Relaxed point defects in Li3NbO4 (I-43m)

Each is one defect in a periodic cell, named by the atoms that it adds and removes. Nearby atoms may have rearranged, and its site needn't be the most stable one. Unless it was free, the lattice is the bulk crystal's, which may come from another functional.

One interstitial Nb atom (Li48Nb17O64, charge +4, atomic moments summing to 0.9 μB), relaxed in r2SCAN:
129
Lattice="-8.396 -8.396 0 -8.396 0 -8.396 0 -8.396 -8.396" pbc="T T T"
O -15.836 -15.837 -15.851
O -13.628 -13.629 -15.702
O -11.538 -11.538 -15.727
O -9.396 -9.397 -15.672
Nb -11.528 -11.529 -13.878
Nb -13.81 -13.811 -13.82
O -7.422 -9.43 -13.756
O -9.429 -7.423 -13.756
O -13.642 -15.684 -13.685
O -15.683 -13.643 -13.685
O -11.622 -13.58 -13.632
O -13.579 -11.623 -13.632
O -9.454 -11.545 -13.613
O -11.545 -9.455 -13.61
Nb -9.503 -9.503 -13.551
Li -7.349 -7.35 -13.504
O -13.569 -13.571 -11.693
O -11.715 -11.719 -11.747
O -11.558 -15.685 -11.591
O -9.526 -13.662 -11.595
Li -8.975 -11.852 -11.637
O -15.683 -11.559 -11.589
O -7.196 -11.55 -11.599
O -13.661 -9.528 -11.594
O -5.218 -9.502 -11.581
O -9.418 -9.421 -11.616
Li -7.263 -9.396 -11.596
Li -11.858 -8.969 -11.642
Li -5.204 -7.5 -11.625
Li -9.396 -7.263 -11.596
O -11.548 -7.194 -11.601
O -9.5 -5.217 -11.582
Li -7.499 -5.204 -11.625
O -7.349 -7.35 -11.482
Nb -11.418 -13.82 -11.434
Nb -13.818 -11.421 -11.434
Li -10.68 -10.669 -10.953
O -11.536 -13.621 -9.557
O -13.617 -11.538 -9.557
O -9.437 -11.377 -9.646
O -11.376 -9.43 -9.647
Nb -7.16 -7.16 -9.61
O -7.358 -13.701 -9.462
Li -9.401 -13.407 -9.504
Li -7.332 -11.664 -9.459
O -5.209 -11.535 -9.546
Li -13.405 -9.401 -9.504
Li -5.046 -9.393 -9.457
O -13.701 -7.357 -9.463
Li -11.661 -7.334 -9.46
O -11.533 -5.208 -9.545
Li -9.392 -5.046 -9.456
O -3.049 -9.415 -9.444
O -7.42 -9.345 -9.408
O -9.344 -7.42 -9.408
Li -3.314 -7.381 -9.441
O -5.297 -7.341 -9.444
O -7.34 -5.297 -9.444
Li -7.38 -3.314 -9.441
O -9.414 -3.049 -9.444
O -9.358 -15.851 -9.333
Nb -9.478 -9.479 -9.338
O -15.85 -9.358 -9.333
Li -5.192 -5.194 -9.294
Li -11.668 -11.675 -9.156
Li -5.235 -11.609 -7.574
Li -11.608 -5.236 -7.574
Li -3.306 -9.366 -7.453
O -7.457 -7.459 -7.477
Li -3.196 -5.193 -7.494
Li -9.365 -3.306 -7.453
Li -5.191 -3.196 -7.497
O -9.42 -13.66 -7.387
Li -7.343 -13.422 -7.421
O -7.359 -11.414 -7.42
O -13.659 -9.42 -7.389
O -9.393 -9.394 -7.426
O -5.258 -9.415 -7.368
O -11.413 -7.358 -7.42
Li -13.421 -7.343 -7.422
Li -5.04 -7.334 -7.403
O -3.036 -7.317 -7.38
O -9.413 -5.259 -7.368
Li -7.333 -5.04 -7.403
O -7.316 -3.037 -7.381
Li -9.372 -11.693 -7.324
O -11.526 -11.527 -7.297
Li -11.692 -9.372 -7.325
Nb -1.166 -7.113 -7.332
O -5.216 -5.217 -7.303
Nb -7.112 -1.166 -7.332
Nb -7.107 -9.549 -7.206
Nb -9.548 -7.107 -7.207
O -7.335 -9.41 -5.351
O -9.409 -7.336 -5.351
Nb -5.358 -5.359 -5.419
Nb -2.992 -2.993 -5.413
O -9.505 -11.536 -5.271
O -11.536 -9.505 -5.271
Li -3.202 -7.299 -5.269
O -5.22 -7.242 -5.266
O -7.242 -5.221 -5.267
Li -7.302 -3.203 -5.269
Li -7.5 -11.57 -5.249
Li -5.198 -9.231 -5.204
Li -11.57 -7.502 -5.249
Li -9.23 -5.197 -5.205
Li -0.88 -5.151 -5.201
O -3.209 -5.146 -5.203
O -5.146 -3.21 -5.203
Li -5.152 -0.882 -5.2
Li -9.399 -9.4 -5.11
Li -7.352 -7.353 -5.108
Li -7.349 -9.381 -3.362
Li -9.38 -7.352 -3.363
O -5.149 -5.151 -3.262
O -3.206 -3.206 -3.266
Li -5.262 -7.348 -3.219
Li -7.358 -5.262 -3.221
Li -0.87 -3.184 -3.235
Li -3.185 -0.872 -3.235
O -9.427 -9.428 -3.102
O -7.349 -7.349 -3.072
Nb -2.991 -5.323 -3.029
Nb -5.324 -2.994 -3.03
Nb -1.187 -1.188 -1.255
Nb -7.171 -7.171 -1.197
Li -5.179 -5.18 -0.927
Li -3.169 -3.168 -0.92

O in place of one Li atom (Li47Nb16O65, charge +1), loosely relaxed in r2SCAN:
128
Lattice="-8.396 -8.396 0 -8.396 0 -8.396 0 -8.396 -8.396" pbc="T T T"
O -15.838 -15.838 -15.992
O -9.363 -9.363 -15.94
O -13.641 -13.643 -15.661
O -11.562 -11.564 -15.677
Nb -13.83 -13.829 -13.766
Nb -11.447 -11.447 -13.79
O -7.56 -9.256 -13.791
O -9.258 -7.557 -13.791
O -13.544 -15.673 -13.644
O -15.672 -13.546 -13.644
O -9.544 -11.55 -13.626
O -11.55 -9.545 -13.626
O -11.627 -13.553 -13.546
O -13.553 -11.627 -13.546
O -7.842 -7.841 -13.533
Li -9.543 -9.543 -13.433
O -13.561 -13.563 -11.627
O -9.528 -13.616 -11.552
O -11.627 -11.628 -11.61
Li -9.306 -11.554 -11.572
O -7.274 -11.532 -11.595
O -13.615 -9.529 -11.552
O -5.265 -9.502 -11.588
Li -11.553 -9.307 -11.572
Li -7.358 -9.293 -11.6
Li -5.281 -7.463 -11.59
Li -9.293 -7.359 -11.598
O -11.531 -7.275 -11.595
O -9.501 -5.266 -11.588
Li -7.462 -5.282 -11.591
O -11.566 -15.659 -11.532
O -15.658 -11.566 -11.533
Nb -11.411 -13.776 -11.399
Nb -13.775 -11.413 -11.399
O -9.399 -9.399 -11.449
O -7.291 -7.292 -11.269
Nb -9.555 -9.555 -9.567
O -7.35 -13.689 -9.485
O -11.539 -13.63 -9.505
Li -9.397 -13.384 -9.477
O -5.244 -11.551 -9.547
O -13.629 -11.539 -9.505
Li -13.384 -9.399 -9.477
O -3.107 -9.445 -9.457
O -13.688 -7.352 -9.485
Li -3.37 -7.39 -9.484
O -11.55 -5.245 -9.546
Li -7.388 -3.37 -9.485
O -9.444 -3.108 -9.457
O -9.386 -15.817 -9.425
Li -7.36 -11.658 -9.41
O -9.414 -11.441 -9.431
O -15.816 -9.386 -9.424
O -11.441 -9.415 -9.43
Li -5.131 -9.417 -9.389
Li -11.657 -7.362 -9.411
Nb -7.155 -7.155 -9.439
Li -9.415 -5.132 -9.389
Li -11.564 -11.564 -9.29
O -7.411 -9.345 -9.316
O -9.344 -7.411 -9.317
O -5.276 -7.342 -9.319
O -7.341 -5.277 -9.319
Li -5.178 -5.179 -9.232
Li -5.229 -11.597 -7.492
Nb -1.167 -7.192 -7.461
Li -11.596 -5.23 -7.493
Li -3.192 -5.176 -7.457
Li -5.176 -3.193 -7.455
Nb -7.193 -1.167 -7.46
O -9.413 -13.728 -7.364
Li -7.348 -13.46 -7.365
Li -9.403 -11.664 -7.374
O -7.357 -11.472 -7.364
O -13.729 -9.412 -7.362
Li -11.662 -9.404 -7.373
O -9.362 -9.363 -7.415
Li -3.31 -9.445 -7.369
O -11.47 -7.358 -7.363
Li -13.458 -7.349 -7.366
Li -9.444 -3.314 -7.369
O -11.547 -11.548 -7.264
O -5.319 -9.448 -7.331
O -7.438 -7.44 -7.334
Li -5.062 -7.405 -7.32
O -3.019 -7.381 -7.277
O -9.446 -5.321 -7.33
Li -7.404 -5.064 -7.32
O -7.381 -3.019 -7.276
Nb -7.202 -9.596 -7.18
Nb -9.593 -7.204 -7.183
O -5.218 -5.218 -7.241
Nb -5.389 -5.389 -5.363
Nb -3.003 -3.002 -5.375
O -7.359 -9.457 -5.3
O -9.457 -7.36 -5.301
O -9.517 -11.557 -5.239
Li -7.477 -11.569 -5.196
O -11.554 -9.518 -5.238
Li -5.225 -9.339 -5.202
Li -3.281 -7.569 -5.202
Li -11.567 -7.477 -5.195
O -5.231 -7.276 -5.236
Li -9.34 -5.226 -5.201
O -7.276 -5.232 -5.236
O -3.222 -5.167 -5.176
Li -0.822 -5.16 -5.228
Li -7.568 -3.281 -5.202
O -5.167 -3.222 -5.177
Li -5.157 -0.822 -5.227
Li -9.407 -9.408 -5.098
Li -7.392 -7.392 -5.126
Li -7.387 -9.415 -3.32
Li -9.414 -7.387 -3.319
Li -5.179 -7.532 -3.223
Li -7.531 -5.179 -3.223
O -5.155 -5.156 -3.248
O -3.235 -3.237 -3.246
Li -0.859 -3.223 -3.221
Li -3.222 -0.86 -3.22
O -9.439 -9.44 -3.09
O -7.362 -7.363 -3.113
Nb -2.991 -5.394 -3.038
Nb -5.392 -2.994 -3.039
Nb -7.145 -7.147 -1.258
Nb -1.252 -1.254 -1.234
Li -5.172 -5.172 -0.9
Li -3.233 -3.233 -0.899

O in place of one Li atom (Li47Nb16O65, charge +3), loosely relaxed in r2SCAN:
128
Lattice="-8.396 -8.396 0 -8.396 0 -8.396 0 -8.396 -8.396" pbc="T T T"
O -15.821 -15.841 -15.924
O -9.281 -9.36 -15.811
O -13.656 -13.699 -15.642
O -11.563 -11.56 -15.649
Nb -13.848 -13.499 -13.775
Nb -11.341 -11.407 -13.775
O -9.523 -7.367 -13.719
O -13.946 -15.858 -13.609
O -11.69 -13.568 -13.577
O -15.69 -13.53 -13.641
O -13.606 -11.583 -13.609
O -9.475 -11.517 -13.634
O -11.558 -9.54 -13.629
O -7.095 -9.071 -13.619
Li -9.479 -9.343 -13.45
O -6.884 -7.735 -13.516
O -13.596 -13.574 -11.678
O -11.678 -11.66 -11.674
Li -9.347 -7.36 -11.747
O -11.615 -15.675 -11.614
O -9.544 -13.635 -11.584
Li -9.26 -11.565 -11.57
O -7.267 -11.52 -11.601
O -5.249 -9.512 -11.56
Li -11.577 -9.258 -11.588
Li -7.502 -5.244 -11.581
O -15.646 -11.556 -11.54
O -13.62 -9.53 -11.55
O -9.414 -9.419 -11.467
Li -7.359 -9.407 -11.456
O -11.561 -7.264 -11.547
O -9.513 -5.232 -11.543
Nb -11.414 -13.797 -11.426
Li -5.204 -7.517 -11.411
O -7.365 -7.351 -11.37
Nb -13.775 -11.39 -11.331
O -11.574 -13.64 -9.55
Nb -9.591 -9.578 -9.583
O -7.366 -13.66 -9.489
O -5.24 -11.557 -9.531
O -13.637 -11.547 -9.474
Li -13.402 -9.336 -9.464
O -13.741 -7.34 -9.471
Nb -7.21 -7.171 -9.478
O -11.559 -5.232 -9.516
Li -7.435 -3.365 -9.478
O -9.315 -15.887 -9.393
Li -9.445 -13.449 -9.418
Li -7.386 -11.672 -9.418
O -9.446 -11.458 -9.446
O -15.751 -9.434 -9.434
O -11.467 -9.417 -9.434
Li -5.119 -9.413 -9.396
O -3.116 -9.443 -9.441
O -7.441 -9.349 -9.355
Li -11.683 -7.36 -9.431
Li -3.332 -7.364 -9.384
O -5.324 -7.347 -9.398
O -7.359 -5.296 -9.38
Li -9.431 -5.079 -9.389
O -9.423 -3.043 -9.409
Li -11.565 -11.587 -9.253
O -9.362 -7.417 -9.323
Li -5.199 -5.209 -9.232
Li -5.193 -11.517 -7.565
Li -13.477 -7.337 -7.51
Li -11.597 -5.213 -7.471
Li -3.171 -5.226 -7.51
Nb -7.189 -1.167 -7.533
O -9.42 -13.734 -7.379
Li -7.41 -13.487 -7.4
Li -9.404 -11.725 -7.392
O -7.357 -11.476 -7.37
Li -11.674 -9.413 -7.369
O -5.337 -9.439 -7.365
Li -3.352 -9.406 -7.364
O -9.353 -9.34 -7.443
O -7.432 -7.421 -7.413
Li -5.06 -7.397 -7.359
O -3.049 -7.377 -7.393
Li -9.399 -3.287 -7.387
Li -5.179 -3.207 -7.432
O -11.539 -11.566 -7.268
O -13.714 -9.385 -7.343
O -11.5 -7.35 -7.307
O -9.438 -5.316 -7.335
O -5.223 -5.233 -7.255
Li -7.382 -5.082 -7.332
Nb -7.219 -9.608 -7.207
Nb -9.617 -7.195 -7.213
Nb -1.175 -7.212 -7.176
O -7.342 -3.01 -7.239
Nb -5.368 -5.405 -5.377
Nb -2.972 -3.039 -5.387
O -7.364 -9.436 -5.328
O -9.43 -7.364 -5.33
Li -5.084 -1.157 -5.264
O -9.502 -11.559 -5.23
Li -7.563 -11.508 -5.169
O -11.542 -9.538 -5.243
Li -5.216 -9.283 -5.212
Li -11.421 -7.561 -5.187
Li -3.184 -7.503 -5.21
O -5.221 -7.279 -5.241
O -7.261 -5.253 -5.237
Li -9.264 -5.248 -5.215
Li -0.873 -5.239 -5.194
Li -7.49 -3.328 -5.221
O -5.163 -3.207 -5.175
Li -9.405 -9.413 -5.097
Li -7.381 -7.385 -5.102
O -3.239 -5.151 -5.148
Li -7.382 -9.411 -3.331
Li -9.394 -7.393 -3.317
Li -5.204 -7.506 -3.19
Li -7.515 -5.175 -3.231
O -5.165 -5.146 -3.238
O -3.237 -3.227 -3.235
Li -0.884 -3.196 -3.17
Li -3.213 -0.908 -3.222
O -9.447 -9.444 -3.073
O -7.365 -7.363 -3.102
Nb -2.992 -5.391 -3.005
Nb -5.381 -3.027 -3.019
Nb -7.226 -7.111 -1.242
Nb -1.267 -1.169 -1.212
Li -5.184 -5.206 -0.919
Li -3.188 -3.213 -0.887

O in place of one Li atom (Li47Nb16O65, charge -1), loosely relaxed in r2SCAN:
128
Lattice="-8.396 -8.396 0 -8.396 0 -8.396 0 -8.396 -8.396" pbc="T T T"
O -15.845 -15.852 -15.895
O -9.378 -9.362 -15.833
O -13.694 -13.605 -15.663
O -11.576 -11.558 -15.672
O -13.144 -15.724 -14.077
Nb -13.85 -13.804 -13.765
Nb -11.427 -11.422 -13.789
O -15.69 -13.452 -13.674
O -7.393 -9.584 -13.736
O -9.541 -7.364 -13.716
O -13.574 -11.673 -13.552
O -9.544 -11.565 -13.632
O -11.587 -9.533 -13.628
O -11.64 -13.526 -13.537
Li -9.405 -9.404 -13.487
O -5.911 -7.3 -13.144
Li -7.35 -9.212 -11.843
Li -9.353 -7.361 -11.774
O -9.539 -13.629 -11.562
O -13.567 -13.542 -11.615
O -11.633 -11.611 -11.62
Li -9.289 -11.567 -11.586
O -13.639 -9.527 -11.571
Li -11.584 -9.297 -11.588
O -11.575 -7.268 -11.552
Li -7.516 -5.262 -11.615
O -9.535 -5.231 -11.559
O -11.584 -15.661 -11.54
O -7.286 -11.59 -11.549
O -15.681 -11.547 -11.538
O -5.245 -9.528 -11.537
O -9.423 -9.417 -11.472
Nb -11.424 -13.765 -11.414
Nb -13.798 -11.414 -11.407
Li -5.204 -7.522 -11.392
O -7.448 -7.318 -11.328
Nb -9.565 -9.567 -9.595
O -11.563 -13.61 -9.526
O -13.627 -11.551 -9.526
O -5.257 -11.566 -9.525
O -13.739 -7.37 -9.477
Li -11.684 -7.393 -9.452
Nb -7.219 -7.167 -9.506
O -11.579 -5.233 -9.528
O -9.382 -15.832 -9.398
O -7.381 -13.727 -9.449
Li -9.424 -13.491 -9.406
Li -7.398 -11.707 -9.414
O -9.432 -11.453 -9.438
O -15.857 -9.369 -9.4
Li -13.493 -9.42 -9.423
O -11.455 -9.432 -9.445
Li -5.11 -9.42 -9.388
O -3.089 -9.438 -9.435
Li -3.28 -7.377 -9.392
O -5.321 -7.349 -9.392
O -7.368 -5.285 -9.377
Li -9.425 -5.074 -9.401
Li -7.399 -3.284 -9.406
O -9.461 -3.072 -9.437
Li -11.576 -11.562 -9.302
O -7.438 -9.345 -9.314
O -9.368 -7.426 -9.319
Li -5.205 -5.19 -9.269
Li -5.236 -11.602 -7.499
Li -13.478 -7.39 -7.536
O -11.452 -7.359 -7.453
Li -11.626 -5.222 -7.499
Li -3.175 -5.224 -7.509
Li -5.231 -3.168 -7.514
O -9.431 -13.724 -7.361
Li -7.386 -13.462 -7.367
Li -9.419 -11.698 -7.386
O -7.379 -11.454 -7.377
O -13.737 -9.458 -7.39
Li -11.705 -9.407 -7.388
O -9.372 -9.361 -7.417
Li -3.301 -9.406 -7.383
O -7.451 -7.425 -7.378
Li -5.057 -7.387 -7.375
O -3.059 -7.357 -7.382
Li -7.406 -5.042 -7.365
Li -9.423 -3.292 -7.389
O -7.381 -3.067 -7.402
O -11.56 -11.557 -7.269
O -5.334 -9.433 -7.344
O -9.452 -5.316 -7.343
O -5.234 -5.225 -7.26
Nb -7.219 -9.582 -7.2
Nb -9.6 -7.2 -7.208
Nb -1.163 -7.214 -7.169
Nb -7.224 -1.176 -7.184
Nb -5.403 -5.386 -5.384
Nb -3.018 -3.031 -5.383
O -7.374 -9.443 -5.309
O -9.461 -7.371 -5.31
O -9.535 -11.561 -5.229
Li -7.518 -11.542 -5.197
O -11.548 -9.55 -5.208
Li -5.222 -9.275 -5.21
Li -3.188 -7.51 -5.223
O -5.241 -7.269 -5.238
Li -9.313 -5.207 -5.21
O -7.286 -5.229 -5.24
O -3.254 -5.166 -5.158
Li -0.844 -5.22 -5.217
Li -7.533 -3.185 -5.227
O -5.173 -3.238 -5.156
Li -5.218 -0.894 -5.223
Li -9.408 -9.434 -5.086
Li -11.401 -7.596 -5.077
Li -7.41 -7.391 -5.105
Li -7.396 -9.412 -3.287
Li -9.413 -7.382 -3.27
Li -5.224 -7.506 -3.184
Li -7.523 -5.217 -3.191
O -5.18 -5.17 -3.237
O -3.254 -3.242 -3.23
Li -0.9 -3.194 -3.177
Li -3.208 -0.938 -3.153
O -9.461 -9.441 -3.079
O -7.383 -7.361 -3.098
Nb -3.021 -5.386 -3.014
Nb -5.417 -3.013 -3.014
Nb -7.238 -7.214 -1.211
Nb -1.2 -1.185 -1.193
Li -5.244 -5.207 -0.895
Li -3.203 -3.181 -0.901

O in place of one Li atom (Li47Nb16O65, charge -3), loosely relaxed in r2SCAN:
128
Lattice="-8.396 -8.396 0 -8.396 0 -8.396 0 -8.396 -8.396" pbc="T T T"
O -15.869 -15.869 -15.914
O -9.377 -9.383 -15.852
O -13.657 -13.707 -15.678
O -11.565 -11.589 -15.675
O -13.471 -15.7 -13.78
Nb -11.435 -11.466 -13.786
O -9.548 -7.379 -13.78
Nb -14.12 -13.834 -13.68
O -7.398 -9.557 -13.725
O -9.534 -11.579 -13.645
O -11.559 -9.552 -13.648
O -11.606 -13.547 -13.526
O -13.52 -11.613 -13.5
Li -9.467 -9.411 -13.503
O -7.081 -6.246 -12.652
Li -8.679 -7.138 -12.163
Li -5.771 -7.575 -12.012
Li -7.466 -9.601 -11.806
O -9.529 -13.618 -11.552
O -13.486 -13.476 -11.569
O -11.587 -11.58 -11.6
Li -9.392 -11.595 -11.574
O -7.264 -11.582 -11.557
O -5.22 -9.57 -11.608
Li -11.539 -9.302 -11.607
O -11.621 -7.305 -11.568
O -9.49 -5.24 -11.561
O -11.495 -15.694 -11.546
O -15.64 -11.529 -11.507
O -13.605 -9.5 -11.548
O -9.479 -9.528 -11.479
Nb -11.436 -13.824 -11.45
Nb -13.723 -11.388 -11.394
Li -7.533 -5.037 -11.34
O -7.393 -7.896 -11.112
Nb -9.564 -9.544 -9.607
O -11.55 -5.277 -9.557
O -7.377 -13.743 -9.514
O -11.56 -13.634 -9.543
Li -9.441 -13.468 -9.463
Li -7.413 -11.646 -9.501
O -5.212 -11.579 -9.539
O -13.599 -11.537 -9.5
O -13.726 -7.386 -9.46
O -9.372 -15.87 -9.419
O -9.453 -11.443 -9.426
O -3.089 -9.463 -9.441
O -15.847 -9.39 -9.402
Li -13.46 -9.407 -9.382
O -11.452 -9.411 -9.402
Li -5.071 -9.424 -9.398
Li -11.694 -7.386 -9.403
Li -3.328 -7.388 -9.432
Nb -7.166 -7.261 -9.444
O -7.359 -5.339 -9.436
Li -9.426 -5.148 -9.371
Li -7.37 -3.258 -9.396
O -9.451 -3.1 -9.44
Li -11.537 -11.584 -9.312
O -9.37 -7.436 -9.254
O -5.289 -7.374 -9.309
Li -5.193 -5.216 -9.319
O -7.48 -9.41 -9.218
Li -7.248 -13.398 -7.592
O -7.351 -11.393 -7.597
Li -3.185 -5.225 -7.555
O -9.479 -13.726 -7.455
Li -5.221 -3.18 -7.508
Li -9.344 -11.735 -7.387
Li -5.267 -11.712 -7.447
O -13.736 -9.456 -7.367
Li -11.675 -9.412 -7.376
Li -3.297 -9.437 -7.368
O -11.468 -7.366 -7.364
O -3.075 -7.382 -7.406
Li -11.714 -5.275 -7.378
Li -7.4 -5.06 -7.391
Li -9.423 -3.319 -7.379
O -7.372 -3.066 -7.395
O -11.553 -11.581 -7.276
O -9.388 -9.353 -7.348
O -5.307 -9.444 -7.311
O -7.424 -7.451 -7.348
Li -5.035 -7.421 -7.343
Li -13.473 -7.293 -7.304
O -9.417 -5.34 -7.332
O -5.241 -5.233 -7.269
Nb -7.198 -9.615 -7.181
Nb -9.608 -7.23 -7.174
Nb -1.185 -7.19 -7.234
Nb -7.224 -1.166 -7.177
O -7.303 -12.971 -5.855
Nb -5.398 -5.406 -5.386
Nb -3.008 -3.048 -5.396
O -7.381 -9.475 -5.268
O -9.445 -7.365 -5.283
Li -5.161 -0.849 -5.297
O -9.539 -11.543 -5.198
O -11.565 -9.558 -5.242
Li -5.189 -9.325 -5.201
Li -3.162 -7.539 -5.226
Li -11.622 -7.448 -5.212
O -5.238 -7.29 -5.247
Li -9.323 -5.219 -5.196
O -7.279 -5.24 -5.233
O -3.264 -5.19 -5.166
Li -0.5 -5.232 -5.223
O -5.163 -3.268 -5.176
Li -7.538 -3.211 -5.237
Li -9.442 -9.405 -5.107
Li -7.406 -7.431 -5.095
Li -7.571 -11.399 -5.037
Li -7.389 -9.431 -3.264
Li -9.421 -7.394 -3.282
O -5.164 -5.19 -3.255
Li -5.215 -7.517 -3.196
Li -7.536 -5.21 -3.187
O -3.228 -3.28 -3.244
Li -0.964 -3.189 -3.165
Li -3.235 -0.851 -3.207
O -9.455 -9.471 -3.079
O -7.366 -7.395 -3.102
Nb -2.971 -5.459 -3.05
Nb -5.362 -3.043 -3.021
Nb -7.206 -7.236 -1.214
Nb -1.205 -1.211 -1.193
Li -5.175 -5.26 -0.853
Li -3.186 -3.247 -0.875

O in place of one Li atom (Li47Nb16O65, charge +2, atomic moments summing to 0.9 μB), loosely relaxed in r2SCAN:
128
Lattice="-8.396 -8.396 0 -8.396 0 -8.396 0 -8.396 -8.396" pbc="T T T"
O -15.83 -15.843 -15.953
O -9.29 -9.359 -15.824
O -13.653 -13.692 -15.645
O -11.563 -11.56 -15.648
Nb -13.847 -13.509 -13.781
Nb -11.347 -11.407 -13.775
O -7.12 -9.093 -13.683
O -9.525 -7.368 -13.73
O -13.925 -15.837 -13.626
O -11.691 -13.568 -13.578
O -15.685 -13.533 -13.643
O -13.604 -11.589 -13.608
O -9.478 -11.518 -13.63
O -11.555 -9.539 -13.629
O -6.891 -7.727 -13.583
Li -9.468 -9.342 -13.451
O -13.592 -13.569 -11.677
O -11.676 -11.656 -11.674
Li -9.327 -7.356 -11.745
O -11.62 -15.672 -11.611
O -9.546 -13.63 -11.585
Li -9.257 -11.555 -11.564
O -7.263 -11.519 -11.597
O -13.617 -9.532 -11.552
O -5.239 -9.518 -11.551
Li -11.568 -9.256 -11.585
O -11.562 -7.262 -11.551
Li -7.499 -5.262 -11.573
O -15.648 -11.561 -11.538
O -9.41 -9.415 -11.464
Li -7.351 -9.379 -11.477
O -9.513 -5.235 -11.545
Nb -11.419 -13.795 -11.428
Li -5.236 -7.517 -11.426
Nb -13.778 -11.394 -11.337
O -7.368 -7.339 -11.329
O -11.571 -13.633 -9.55
Nb -9.579 -9.565 -9.574
O -7.367 -13.662 -9.496
O -5.241 -11.561 -9.526
O -13.632 -11.549 -9.479
Li -13.397 -9.338 -9.468
O -13.741 -7.339 -9.477
Nb -7.209 -7.165 -9.468
O -11.557 -5.235 -9.513
Li -7.437 -3.362 -9.472
O -9.327 -15.883 -9.411
Li -9.442 -13.441 -9.421
Li -7.386 -11.661 -9.414
O -9.444 -11.452 -9.446
O -15.759 -9.436 -9.439
O -11.463 -9.416 -9.437
Li -5.126 -9.408 -9.393
O -3.116 -9.445 -9.438
Li -11.67 -7.36 -9.425
Li -3.338 -7.366 -9.387
O -5.318 -7.341 -9.389
O -7.357 -5.284 -9.36
Li -9.427 -5.089 -9.38
O -9.425 -3.048 -9.407
Li -11.556 -11.579 -9.251
O -7.435 -9.351 -9.346
O -9.372 -7.418 -9.31
Li -5.2 -5.209 -9.223
Li -5.202 -11.515 -7.562
Li -13.473 -7.342 -7.508
Li -11.589 -5.218 -7.468
Li -3.169 -5.227 -7.506
Nb -7.176 -1.166 -7.532
O -9.415 -13.736 -7.386
Li -7.409 -13.476 -7.407
Li -9.403 -11.709 -7.391
O -7.358 -11.471 -7.368
O -13.705 -9.399 -7.37
Li -11.661 -9.414 -7.37
O -9.367 -9.357 -7.425
O -5.337 -9.439 -7.353
Li -3.35 -9.405 -7.364
O -7.443 -7.435 -7.373
Li -5.068 -7.395 -7.36
O -3.05 -7.373 -7.399
Li -9.396 -3.286 -7.386
Li -5.178 -3.206 -7.433
O -11.538 -11.57 -7.264
O -11.494 -7.352 -7.305
O -9.44 -5.319 -7.322
Li -7.384 -5.088 -7.326
Nb -7.223 -9.595 -7.199
Nb -9.603 -7.202 -7.204
Nb -1.176 -7.215 -7.191
O -5.22 -5.229 -7.248
O -7.347 -3.007 -7.236
Nb -5.367 -5.402 -5.37
Nb -2.975 -3.044 -5.381
O -7.367 -9.45 -5.314
O -9.443 -7.371 -5.313
Li -5.095 -1.148 -5.258
O -9.505 -11.566 -5.227
Li -7.565 -11.509 -5.172
O -11.547 -9.542 -5.239
Li -5.218 -9.284 -5.211
Li -11.427 -7.564 -5.19
Li -3.182 -7.497 -5.214
O -5.22 -7.279 -5.239
Li -9.266 -5.254 -5.214
O -7.261 -5.25 -5.232
O -3.236 -5.16 -5.153
Li -0.872 -5.242 -5.197
Li -7.486 -3.321 -5.216
O -5.161 -3.205 -5.175
Li -9.408 -9.418 -5.1
Li -7.39 -7.392 -5.116
Li -7.386 -9.409 -3.327
Li -9.395 -7.401 -3.312
Li -5.204 -7.504 -3.194
Li -7.514 -5.172 -3.231
O -5.16 -5.153 -3.24
O -3.237 -3.235 -3.235
Li -0.89 -3.199 -3.169
Li -3.22 -0.909 -3.217
O -9.453 -9.452 -3.075
O -7.367 -7.363 -3.111
Nb -2.994 -5.389 -3.003
Nb -5.374 -3.018 -3.012
Nb -7.229 -7.122 -1.25
Nb -1.261 -1.171 -1.211
Li -5.183 -5.199 -0.919
Li -3.188 -3.215 -0.884
